Relaxed crystal structures

SiHClF2 (Cmc21), relaxed in optB86b-vdW:
{"group": "Cmc2_1", "cell": {"a": 7.451, "b": 5.658, "c": 8.744}, "sites": [["Si", "4a", 0, 0.0927, 0], ["H", "4a", 0, 0.1439, 0.4307], ["Cl", "4a", 0, 0.3545, 0.8402], ["F", "8b", 0.1717, 0.1285, 0.1067]]}

SiF4 (I-43m), relaxed in optB86b-vdW:
{"group": "I-43m", "cell": {"a": 5.393}, "sites": [["Si", "2a", 0, 0, 0], ["F", "8c", 0.1689, 0.1689, 0.1689]]}

SiF4 (I-43m), relaxed in HSE06+D3:
{"group": "I-43m", "cell": {"a": 5.421}, "sites": [["Si", "2a", 0, 0, 0], ["F", "8c", 0.1659, 0.1659, 0.1659]]}

SiH3F (Cmc21), relaxed in optB86b-vdW:
{"group": "Cmc2_1", "cell": {"a": 7.592, "b": 4.658, "c": 7.58}, "sites": [["Si", "4a", 0, 0.0542, 0.196], ["F", "4a", 0, 0.2427, 0.013], ["H", "4a", 0, 0.2682, 0.3414], ["H", "8b", 0.1622, 0.8761, 0.1911]]}

SiH3Cl (Cmc21), relaxed in optB86b-vdW:
{"group": "Cmc2_1", "cell": {"a": 7.539, "b": 5.46, "c": 8.072}, "sites": [["Si", "4a", 0, 0.0641, 0.192], ["Cl", "4a", 0, 0.3181, -0.004], ["H", "4a", 0, 0.2127, 0.3463], ["H", "8b", 0.164, 0.9165, 0.1726]]}

SiH3Cl (Cmc21), relaxed in HSE06+D3:
{"group": "Cmc2_1", "cell": {"a": 7.55, "b": 5.418, "c": 8.067}, "sites": [["Si", "4a", 0, 0.0639, 0.19], ["Cl", "4a", 0, 0.317, -0.004], ["H", "4a", 0, 0.2114, 0.3435], ["H", "8b", 0.1622, 0.9158, 0.171]]}

SiH3Cl (Cmc21), relaxed in optB86b-vdW:
{"group": "Cmc2_1", "cell": {"a": 6.93, "b": 5.515, "c": 8.303}, "sites": [["Si", "4a", 0, 0.0703, 0.197], ["Cl", "4a", 0, 0.3266, 0.01], ["H", "4a", 0, 0.8275, 0.1195], ["H", "8b", 0.1778, 0.1158, 0.2924]]}

SiHF3 (R3m), relaxed in optB86b-vdW:
{"group": "R3m", "cell": {"a": 7.527, "c": 4.649}, "sites": [["Si", "3a", 0, 0, 0], ["H", "3a", 0, 0, 0.3143], ["F", "9b", 0.1132, 0.8868, 0.8697]]}

SiH2F2 (Fmm2), relaxed in optB86b-vdW:
{"group": "Fmm2", "cell": {"a": 6.148, "b": 6.25, "c": 6.953}, "sites": [["Si", "4a", 0, 0, 0], ["F", "8d", 0.2097, 0, 0.1399], ["H", "8c", 0, 0.2033, 0.8923]]}

SiH2F2 (Amm2), relaxed in optB86b-vdW:
{"group": "Amm2", "cell": {"a": 4.922, "b": 7.483, "c": 5.161}, "sites": [["Si", "2a", 0, 0, 0], ["F", "4d", 0, 0.1694, 0.1933], ["H", "4c", 0.2565, 0, 0.8517]]}

Si2H3F5 (R3m), relaxed in optB86b-vdW:
{"group": "R3m", "cell": {"a": 7.629, "c": 9.13}, "sites": [["Si", "3a", 0, 0, 0], ["F", "3a", 0, 0, 0.1735], ["F", "9b", 0.8867, 0.1133, 0.9462], ["Si", "3a", 0, 0, 0.4964], ["F", "3a", 0, 0, 0.6744], ["H", "9b", 0.8927, 0.1073, 0.4474]]}

Si2H3ClF4 (R3m), relaxed in optB86b-vdW:
{"group": "R3m", "cell": {"a": 7.983, "c": 10.26}, "sites": [["Si", "3a", 0, 0, 0], ["F", "3a", 0, 0, 0.1542], ["F", "9b", 0.8924, 0.1076, 0.9496], ["Si", "3a", 0, 0, 0.4589], ["Cl", "3a", 0, 0, 0.6608], ["H", "9b", 0.8975, 0.1025, 0.4144]]}

SiHF3 (Cmm2), relaxed in optB86b-vdW:
{"group": "Cmm2", "cell": {"a": 7.439, "b": 7.629, "c": 5.426}, "sites": [["Si", "2a", 0, 0, 0], ["Si", "2b", 0, 0.5, 0.4963], ["F", "4d", 0.1715, 0, 0.1725], ["F", "4e", 0, 0.1712, 0.8382], ["F", "4d", 0.3269, 0, 0.6737], ["H", "4e", 0, 0.3357, 0.3519]]}
